Relaxed structures: amorphous Al52Y33Hf15 oxide

A learned potential made each cell by melting and quenching, and DFT then relaxed it at 0 K.

A cell of the glass, with its volume free (Al21Hf6O63Y13), relaxed in r2SCAN+rVV10:
103
Lattice="10.875 0 0 0 10.875 0 0 0 10.875" pbc="T T T"
O 9.014 2.475 0.338
O 1.712 0.502 0.364
Al 4.671 1.715 0.404
O 10.534 5.387 0.433
Y 0.772 7.296 0.436
Y 8.393 6.186 0.594
O 4.316 0.003 0.701
Al 5.29 4.313 1.097
O 10.072 0.095 1.203
Al 0.916 4.296 1.169
O 7.875 9.789 1.297
O 7.017 4.223 1.486
O 5.323 8.66 1.533
O 4.325 2.863 1.631
O 1.948 5.721 1.596
Al 8.103 2.873 1.768
O 0.526 2.728 2.014
O 4.771 5.489 2.232
O 7.203 6.962 2.24
Al 4.35 9.955 2.198
O 0.432 8.542 2.411
Y 1.201 0.068 2.454
Al 8.868 0.053 2.488
O 7.568 1.329 2.479
O 2.803 9.425 2.601
O 9.602 6.414 2.798
Hf 6.845 8.747 2.843
Al 3.183 5.674 2.862
O 9.045 3.497 3.116
O 5.59 10.533 3.306
Al 3.732 2.725 3.443
Al 9.998 7.972 3.429
O 2.821 1.222 3.523
O 10.035 0.866 3.63
O 2.749 4.176 3.633
O 8.825 9.379 3.616
Al 6.339 1.188 3.744
Al 10.558 2.626 3.666
Y 6.32 5.681 3.814
O 5.448 2.695 3.909
Al 9.468 5.057 3.867
O 3.458 6.856 4.139
O 0.152 4.436 4.254
Y 1.944 8.365 4.265
O 6.351 7.839 4.615
O 1.23 10.361 4.747
O 8.2 5.278 5.034
O 10.728 7.948 5.061
O 6.972 1.114 5.321
O 0.521 2.273 5.326
O 3.284 2.749 5.548
Hf 1.682 4.034 5.516
Y 10.08 10.232 5.499
Hf 2.357 0.935 5.624
O 5.124 5.201 5.558
O 1.873 5.958 6.087
Y 5.652 3.02 6.181
Hf 3.875 6.59 6.274
Al 6.606 8.175 6.301
O 3.776 10.792 6.438
O 2.516 8.321 6.664
O 7.731 9.5 6.662
Al 7.624 0.414 6.761
O 9.306 0.919 6.819
Al 8.405 5.171 6.814
O 9.471 3.718 7.149
O 5 8.221 7.087
Al 10.596 2.237 7.16
O 7.353 6.826 7.182
Hf 0.726 7.265 7.203
O 1.013 0.783 7.279
O 9.846 6.269 7.426
O 1.296 3.663 7.521
O 6.979 4.203 7.498
O 10.664 9.065 7.565
Al 3.704 9.486 7.595
O 6.694 1.325 7.875
O 4.49 2.667 7.88
O 3.95 5.665 8.009
Al 0.684 10.346 8.404
Y 8.647 8.132 8.501
Al 5.163 1.306 8.778
Y 6.064 5.728 8.827
O 2.306 9.799 8.945
O 10.276 2.359 8.996
Y 3.098 3.82 9.016
Y 10.602 4.691 9.011
O 4.699 10.376 8.985
Y 8.003 2.748 9.105
O 1.062 6.663 9.086
O 8.059 9.976 9.526
O 8.325 4.956 9.614
O 10.553 10.74 9.741
O 3.584 1.69 9.871
O 6.943 7.441 9.969
Al 3.048 0.018 10.175
O 6.132 1.716 10.329
O 4.921 4.509 10.303
O 1.286 3.49 10.491
Y 6.218 9.491 10.516
O 9.691 8.097 10.68
Hf 0.02 1.686 10.795
Al 9.302 9.893 10.81

A cell of the glass, with its volume free (Al21Hf6O63Y13), relaxed in r2SCAN+rVV10:
103
Lattice="10.912 0 0 0 10.912 0 0 0 10.912" pbc="T T T"
Y 4.98 8.897 0.376
O 9.554 7.456 0.484
O 2.163 0.899 0.592
Al 6.347 1.437 0.561
O 5.201 2.79 0.733
Hf 0.327 5.999 0.701
O 9.037 10.693 0.881
Al 9.388 1.553 1.189
Y 2.038 3.051 1.241
O 5.942 10.772 1.25
Hf 10.354 9.205 1.334
O 3.128 9.46 1.325
O 1.04 7.786 1.439
O 7.681 2.128 1.565
Y 7.927 6.497 1.695
O 6.241 5.071 1.804
O 9.732 5.248 1.81
O 10.713 2.617 1.89
O 6.251 8.021 2.01
Al 2.26 10.886 2.162
Al 5.281 3.711 2.29
O 1.213 5.026 2.395
Al 2.44 8.276 2.527
O 0.514 10.462 2.462
O 3.585 3.854 2.609
O 3.687 6.945 2.578
O 8.936 8.664 2.781
Al 10.44 4.102 2.934
Y 7.068 9.998 3.003
O 2.039 1.521 3.09
O 9.214 1.043 3.181
Al 7.859 2.277 3.37
Al 5.229 7.366 3.355
Al 2.441 5.855 3.458
O 2.687 9.829 3.683
O 6.215 3.224 3.774
Hf 0.111 1.351 3.915
O 8.711 3.807 3.855
O 8.138 6.36 3.984
O 1.732 7.42 3.951
O 5.271 8.982 4.169
O 0.41 3.397 4.346
Al 7.115 4.941 4.34
O 7.101 0.982 4.41
O 5.613 6.004 4.409
Al 8.834 7.903 4.381
Y 2.867 2.917 4.584
O 4.469 0.894 4.655
Al 4.071 10.127 4.756
O 2.856 5.088 4.945
Al 5.76 1.945 5.203
O 10.322 7.782 5.198
O 7.874 9.073 5.291
Y 1.303 9.004 5.368
O 0.199 10.894 5.389
O 9.815 2.036 5.866
Y 8.588 0.18 6.03
O 4.61 3.107 5.997
O 7.207 4.516 6.064
Y 9.656 4.148 6.178
O 2.095 1.862 6.295
Y 4.532 5.276 6.261
O 3.398 9.609 6.339
O 6.737 1.867 6.83
Al 10.381 7.283 6.84
O 0.18 5.704 6.982
Hf 0.403 1.439 7.24
Y 6.946 8.28 7.423
O 0.494 8.572 7.438
Al 6.909 3.536 7.494
O 8.781 6.963 7.486
O 5.377 6.72 7.622
O 7.244 10.414 7.674
O 9.9 0.177 7.846
Y 3.446 2.518 7.929
O 2.953 4.604 7.891
Al 3.782 9.985 8.012
O 0.128 3.326 8.052
O 4.553 0.629 8.163
Al 6.267 0.827 8.22
O 8.486 3.642 8.173
O 5.545 3.708 8.565
O 2.521 7.141 8.595
Hf 1.288 5.31 8.657
Al 4.249 7.255 8.843
O 1.665 1.348 8.872
O 4.929 8.934 8.857
Al 1.241 8.442 9.032
O 2.468 9.762 9.159
Al 9.747 3.356 9.344
O 7.98 8.538 9.434
Hf 9.004 6.784 9.54
O 0.305 7.029 9.6
Y 8.778 10.631 9.578
O 6.879 1.093 9.826
O 10.137 4.959 9.957
Al 1.571 0.09 10.075
O 0.241 9.77 10.283
O 9.65 1.938 10.357
O 7.542 5.829 10.401
Y 5.675 4.865 10.48
O 4.667 6.782 10.462
O 1.704 4.705 10.641

A cell of the glass, with its volume free (Al19Hf6O60Y13), relaxed in r2SCAN+rVV10:
98
Lattice="10.7282 0 0 0 10.7282 0 0 0 10.7282" pbc="T T T"
Y 3.732 5.581 0.142
Hf 4.882 2.333 0.187
O 0.308 2.616 0.91
O 0.018 6.675 0.882
O 3.452 3.54 0.992
O 6.625 10.54 0.979
O 6.557 3.063 1.141
O 8.673 4.552 1.063
O 0.155 10.644 1.236
Al 9.122 6.22 1.258
Hf 6.368 7.568 1.278
Al 8.29 0.314 1.429
Al 2.969 8.242 1.367
O 4.626 8.827 1.408
O 5.781 5.733 1.698
O 4.36 1.278 1.869
O 3.107 6.584 1.991
Al 0.192 1.458 2.218
Al 7.973 3.369 2.154
O 8.826 9.573 2.226
O 8.842 1.773 2.377
O 8.068 6.979 2.411
O 1.742 8.916 2.468
Al 10.679 9.463 2.608
Hf 5.327 10.435 2.582
Y 1.133 6.435 2.825
O 1.807 1.466 2.903
Hf 3.224 2.846 2.916
O 6.443 8.594 3.2
O 1.799 4.214 3.259
Al 5.779 5.166 3.384
O 10.078 5.229 3.637
O 10.277 8.029 3.615
Al 8.367 8.363 3.56
O 10.654 0.146 3.734
O 7.413 4.363 3.658
O 6.585 0.693 3.766
O 4.538 4.073 3.848
O 4.278 9.602 4.248
Y 2.137 10.608 4.383
O 5.237 6.469 4.478
Al 0.603 4.218 4.584
Al 8.615 5.354 4.581
Al 5.365 8.195 4.598
Y 8.77 0.933 4.729
O 3.727 1.568 4.701
O 10.243 2.788 4.882
O 1.433 6.005 5.049
O 8.172 7.054 4.968
O 8.287 9.539 4.983
Y 3.475 5.336 5.499
Y 5.586 0.381 5.681
Y 10.567 7.262 5.74
O 1.473 8.928 5.747
O 1.719 3.516 5.928
O 6.028 8.879 6.135
Al 3.098 2.279 6.238
O 9.408 5.164 6.183
Al 7.782 8.304 6.222
O 1.67 1.092 6.444
Al 0.32 2.321 6.421
O 7.166 1.579 6.641
O 9.823 0.922 6.729
O 4.164 3.697 6.685
O 3.857 7.176 6.861
Al 2.471 8.186 7.034
O 9.366 8.591 7.131
O 4.27 1.207 7.282
Y 0.45 10.085 7.497
O 7.295 7.131 7.636
Y 5.804 2.966 7.78
Al 9.395 4.657 7.843
O 1.115 7.359 7.763
O 10.46 3.215 7.969
O 2.699 9.645 7.999
Y 5.379 8.047 8.317
Y 8.732 1.705 8.453
O 7.887 3.882 8.477
Al 3.663 0.227 8.652
O 9.769 6.01 8.916
Hf 8.689 7.832 8.94
O 7.35 9.293 9.129
O 0.315 0.826 9.162
O 4.953 10.002 9.34
O 6.355 1.556 9.475
O 10.383 8.874 9.633
O 5.108 4.011 9.681
Hf 0.918 6.792 9.709
O 3.28 1.536 9.77
O 1.85 5.054 9.764
Y 1.371 2.815 9.94
Al 6.522 10.583 9.919
O 5.494 6.854 10.165
Y 7.01 4.864 10.344
O 8.713 0.48 10.425
O 2.531 7.714 10.447
Al 10.359 10.495 10.35
O 7.991 6.958 10.718

A cell of the glass, with its volume free (Al21Hf6O63Y13), relaxed in r2SCAN+rVV10:
103
Lattice="10.9851 0 0 0 10.9851 0 0 0 10.9851" pbc="T T T"
O 4.639 9.089 0.015
O 7.13 10.332 0.026
O 9.256 1.226 0.133
O 5.298 1.49 0.431
O 6.591 4.266 0.44
O 1.348 5.198 0.441
O 4.105 5.009 0.567
O 6.958 7.372 0.608
Y 0.776 7.398 0.705
Y 7.337 1.982 0.833
Hf 8.09 5.75 0.761
Hf 4.339 10.87 0.948
Y 4.576 7.065 0.982
Al 10.729 1.848 1.073
O 9.437 9.315 1.184
Al 2.889 2.507 1.388
O 9.807 3.452 1.457
Al 0.431 4.374 1.689
Al 5.327 4.272 1.802
O 2.916 0.84 1.936
O 2.746 7.639 1.9
O 1.225 2.82 1.987
Y 7.342 9.501 2.096
O 10.83 0.553 2.273
O 5.21 9.835 2.537
O 7.536 0.629 2.604
O 4.01 3.288 2.56
O 0.523 8.671 2.596
Al 10.319 9.914 2.627
O 6.707 3.186 2.739
O 5.523 5.842 2.654
O 8.236 5.618 2.765
O 0.059 5.312 3.087
Al 2.132 8.521 3.266
Al 6.863 6.324 3.646
Al 6.767 1.707 3.72
Y 9.1 3.715 3.677
Y 1.411 1.218 3.812
O 7.175 8.034 3.768
O 2.866 10.035 3.841
O 5.121 1.168 4.02
O 9.214 9.8 4.002
Al 4.555 10.464 4.036
Al 4.203 2.693 4.239
O 10.612 2.378 4.808
O 1.875 7.764 4.821
O 7.835 2.174 5.005
O 2.718 2.398 5.038
Y 0.315 6.314 4.961
Al 8.263 8.67 4.972
O 0.764 10.793 5.235
O 6.908 5.864 5.342
O 5.081 3.528 5.463
O 9.521 4.833 5.551
O 4.77 9.988 5.691
O 9.238 7.449 5.834
Y 9.82 0.249 5.906
O 1.321 4.728 6.072
Y 2.402 9.514 6.07
Al 5.829 4.822 6.301
O 7.629 9.691 6.259
Hf 10.844 3.494 6.537
Al 8.328 5.773 6.48
Al 7.518 2.409 6.745
Al 6.066 10.408 6.814
O 4.455 5.653 6.873
Y 3.155 3.664 7.013
O 7.315 4.189 7.134
O 6.372 1.138 7.161
O 10.485 9.557 7.212
O 9.174 2.045 7.286
O 2.929 7.963 7.626
Al 9.277 8.291 7.615
O 0.742 2.28 7.837
O 3.292 1.773 8.047
O 8.271 6.75 8.003
O 1.973 10.266 8.145
O 10.248 4.656 8.207
Al 3.661 6.451 8.176
O 5.315 9.934 8.379
O 10.604 7.553 8.668
Al 0.561 9.171 8.714
O 5.213 3.704 8.75
O 2.69 5.138 8.84
O 8.448 9.238 8.941
Y 5.136 1.525 9.088
Al 9.628 6.058 9.138
Hf 1.76 1.174 9.227
Y 9.651 2.807 9.328
Hf 3.446 9.143 9.257
Al 6.726 4.025 9.535
O 4.624 7.234 9.45
O 7.397 2.379 9.579
Y 6.515 8.559 9.674
O 0.01 10.57 9.726
O 8.276 4.898 9.81
O 1.706 8.484 10.094
O 3.322 0.089 10.163
O 0.447 2.155 10.473
Al 2.775 4.546 10.474
Hf 9.16 10.319 10.482
O 2.897 2.779 10.641
O 9.813 6.425 10.979

A cell of the glass, with its volume free (Al21Hf6O63Y13), relaxed in r2SCAN+rVV10:
103
Lattice="10.9295 0 0 0 10.9295 0 0 0 10.9295" pbc="T T T"
O 4.72 6.537 0.198
Hf 9.572 6.089 0.302
O 7.521 6.903 0.421
Y 2.841 7.523 0.354
O 9.324 0.039 0.465
O 0.602 6.076 0.72
O 3.602 1.738 0.811
O 6.877 3.613 0.984
O 3.717 9.419 1.122
O 0.878 2.204 1.161
O 2.684 4.378 1.222
Y 2.163 0.027 1.31
Al 5.474 9.6 1.317
O 9.113 8.534 1.359
Hf 5.58 2.079 1.479
Al 9.644 10.096 1.92
O 6.02 0.21 2.09
Y 4.571 5.396 2.07
Al 2.656 2.856 2.172
O 8.934 5.944 2.241
Al 7.899 7.493 2.162
O 6.211 8.329 2.302
O 3.027 6.776 2.464
O 0.388 10.114 2.451
O 4.362 3.148 2.777
Al 0.385 2.099 2.88
Y 1.192 5.76 2.903
Y 7.97 4.14 2.971
O 2.219 1.304 3.068
O 9.826 3.099 3.128
O 8.755 10.804 3.243
O 6.699 2.254 3.33
O 1.365 3.562 3.432
O 0.198 7.564 3.592
Al 7.151 0.534 3.656
O 5.915 4.985 3.897
Al 0.633 9.177 3.946
O 7.899 7.709 3.979
Al 6.333 8.488 4.077
O 10.926 1.299 4.492
O 2.227 9.609 4.516
O 6.215 10.184 4.56
Hf 5.322 3.176 4.758
O 4.845 7.9 4.761
Al 9.536 0.256 4.923
Hf 10.611 3.647 5.012
O 8.799 4.779 4.982
O 4.479 1.375 5.124
O 0.446 5.41 5.1
Y 2.302 0.891 5.23
Y 9.715 6.995 5.177
O 10.311 9.559 5.195
O 7.957 1.013 5.267
Al 3.432 8.733 5.433
O 3.838 4.135 5.677
Al 5.319 0.043 5.864
Y 4.798 6.067 6.003
O 1.209 2.776 6.244
O 6.725 3.244 6.272
Al 7.805 4.625 6.438
O 6.847 6.138 6.527
O 2.944 7.476 6.506
O 4.016 10.005 6.505
O 9.632 2.99 6.807
O 9.749 0.404 6.851
O 0.038 7.709 6.991
O 8.512 8.344 6.973
Al 10.022 9.297 7.063
O 1.362 0.401 7.167
Al 0.116 1.694 7.176
O 6.181 0.47 7.292
Hf 7.931 1.431 7.351
Y 2.411 4.164 7.449
O 8.853 5.374 7.712
Al 7.826 6.934 7.788
O 3.875 5.669 8.039
Al 3.107 7.191 8.221
O 0.469 4.957 8.454
Al 0.115 6.761 8.465
Al 9.668 3.908 8.566
Y 2.045 9.953 8.626
O 10.509 9.678 8.756
Y 5.442 9.942 8.819
O 8.269 0.127 8.94
O 10.79 2.278 8.911
O 8.074 2.901 8.861
O 6.735 7.756 8.935
O 3.819 8.505 9.114
O 1.639 7.341 9.216
O 3.754 0.323 9.254
O 2.74 3.078 9.298
O 6.561 5.07 9.457
O 9.626 7.167 9.519
Hf 10.218 0.489 9.74
Al 3.859 1.906 9.94
Al 6.877 3.509 10.048
O 5.576 2.28 10.244
Al 6.209 6.565 10.195
Y 8.343 9.025 10.162
O 9.716 4.328 10.399
O 1.136 10.808 10.382
Y 1.089 3.874 10.628
O 6.324 9.69 10.747

A cell of the glass, with its volume free (Al21Hf6O63Y13), relaxed in r2SCAN+rVV10:
103
Lattice="11.0541 0 0 0 11.0541 0 0 0 11.0541" pbc="T T T"
O 3.799 9.051 0.022
Y 1.009 2.608 0.052
O 2.445 6.655 0.388
Y 7.059 0.938 0.542
O 8.675 5.19 0.525
Al 6.58 8.004 0.543
O 2.826 0.965 0.6
O 5.297 6.64 0.614
O 10.94 6.926 0.601
O 0.989 9.467 0.599
Y 9.788 9.049 0.729
O 8.646 2.463 1.208
O 8.929 10.881 1.397
O 8.026 7.93 1.465
Al 4.829 9.819 1.457
Al 9.015 4.093 1.797
O 5.711 0.172 2.035
O 0.283 1.562 1.996
Al 9.586 1.266 2.082
O 10.851 4.115 2.131
O 5.67 8.42 2.22
Y 1.763 10.922 2.244
Y 1.296 5.84 2.34
Al 4.958 6.795 2.36
O 2.336 3.765 2.9
O 10.011 8.257 2.94
O 3.686 9.898 2.922
O 3.308 6.99 2.965
Al 8.299 8.076 3.141
Al 0.751 2.868 3.212
O 8.261 4.385 3.348
O 5.398 5.599 3.544
O 1.317 9.006 3.46
O 9.289 1.575 3.755
Al 2.91 8.535 3.759
O 1.899 1.484 4.022
O 7.967 9.561 4.15
Al 3.162 2.731 4.201
Al 6.976 5.226 4.183
Y 5.564 10.743 4.246
O 4.727 2.001 4.323
O 7.71 6.87 4.345
Al 10.859 8.88 4.321
O 1.251 5.969 4.501
O 10.767 10.602 4.742
O 0.198 3.326 4.844
O 7.077 1.154 5.127
Y 3.556 5.854 5.05
Hf 8.847 0.117 5.164
Y 8.957 3.236 5.208
O 3.078 8.074 5.413
Al 5.903 2.421 5.546
O 6.756 3.985 5.48
O 5.937 8.823 5.542
O 3.061 3.778 5.646
Al 0.489 4.915 5.65
O 10.011 8.178 5.708
Hf 7.799 8.276 5.875
Y 0.818 1.064 6.074
O 4.274 10.622 6.088
O 9.889 4.926 6.349
O 9.661 1.469 6.404
O 4.912 6.574 6.604
Hf 4.353 8.651 6.865
O 8.344 10.1 6.961
O 2.707 1.509 7.223
O 5.501 1.922 7.203
O 1.274 4.999 7.273
Al 4.227 0.665 7.46
O 8.118 7.715 7.729
O 0.316 10.587 7.708
Hf 2.562 3.447 7.778
O 0.468 2.635 7.913
Y 10.501 8.506 7.858
O 4.365 4.243 8.217
Hf 10.395 4.271 8.238
Al 5.069 5.822 8.174
O 5.744 9.443 8.241
O 3.259 9.574 8.345
O 8.761 3.148 8.485
Y 9.727 0.991 8.609
O 6.706 5.34 8.67
Y 6.499 3.087 8.813
Al 7.912 6.523 9.006
Hf 7.583 9.637 8.951
O 9.631 6.14 9.121
O 4.345 7.131 9.074
O 4.293 0.499 9.322
O 1.038 8.242 9.292
O 7.64 0.575 9.428
Y 1.582 10.46 9.532
O 9.521 9.551 9.573
Al 4.615 9.784 9.586
O 2.742 2.862 9.781
O 7.388 7.793 10.058
O 0.126 0.966 10.204
O 0.091 4.374 10.191
Al 3.939 1.784 10.519
O 5.583 2.399 10.705
Al 3.917 7.215 10.725
Al 10.101 5.664 10.782
Al 1.237 7.822 10.947
O 6.109 9.754 10.908
